Relaxed structures: R-3m Ba2NF(10-14) on P-4m2 AlInP2(001) [zincblende (100)]

2 cells of Ba2NF(10-14) on 4 of AlInP2(001), with [20-2-1] along [010]; the film is strained by +0.6% and −0.2% in the plane and +0.1% along its normal. The learned potential PET-MAD placed the film on the substrate, for up to three pairs of terminations. DFT then relaxed up to 6 Å on each side of the interface, with the rest of the substrate held and the rest of the film rigid, and the same atoms of each slab alone.

The strained slab of R-3m Ba2NF(10-14) alone (32 Ba, 16 F and 16 N atoms), relaxed in r2SCAN+rVV10:
64
Lattice="0 7.9992 0 -7.9992 0 0 0 0 33.6" pbc="T T F"
Ba -5.936 5.883 6.826
Ba -1.935 5.886 6.826
F -7.949 0.049 7.014
F -3.947 0.054 7.014
Ba -5.933 2.233 7.015
Ba -1.933 2.237 7.015
N -7.942 4.191 7.171
N -3.942 4.193 7.171
F -5.933 6.134 9.562
F -1.933 6.133 9.564
N -5.931 2.085 9.673
N -1.931 2.087 9.673
Ba -7.934 4.02 9.705
Ba -3.935 4.02 9.705
Ba -7.93 0.226 9.775
Ba -3.93 0.226 9.775
Ba -5.927 2.038 12.479
Ba -1.927 2.038 12.479
N -7.926 0.153 12.559
N -3.927 0.153 12.559
F -7.926 4.153 12.559
F -3.927 4.153 12.559
Ba -5.927 6.267 12.64
Ba -1.927 6.267 12.64
Ba -7.926 0.069 15.306
Ba -3.927 0.069 15.306
F -5.927 2.184 15.386
F -1.927 2.184 15.386
N -5.927 6.183 15.386
N -1.927 6.183 15.386
Ba -7.926 4.298 15.467
Ba -3.927 4.298 15.467
Ba -5.927 6.099 18.133
Ba -1.927 6.099 18.133
F -7.926 0.214 18.213
F -3.927 0.214 18.213
N -7.926 4.214 18.213
N -3.927 4.214 18.213
Ba -5.927 2.329 18.293
Ba -1.927 2.329 18.293
N -5.927 2.245 21.04
N -1.927 2.245 21.04
Ba -7.926 4.13 20.959
Ba -3.927 4.13 20.959
F -5.927 6.245 21.04
F -1.927 6.245 21.04
Ba -7.926 0.36 21.12
Ba -3.927 0.36 21.12
Ba -5.928 2.202 23.814
Ba -1.929 2.202 23.814
N -7.927 0.359 23.92
N -3.927 0.359 23.92
Ba -5.931 6.452 23.94
Ba -1.931 6.452 23.94
F -7.921 4.323 24.03
F -3.921 4.323 24.03
N -5.921 6.289 26.478
N -1.921 6.289 26.478
Ba -7.934 0.234 26.598
Ba -3.934 0.234 26.598
F -5.912 2.417 26.64
F -1.912 2.417 26.64
Ba -7.92 4.601 26.823
Ba -3.921 4.601 26.823
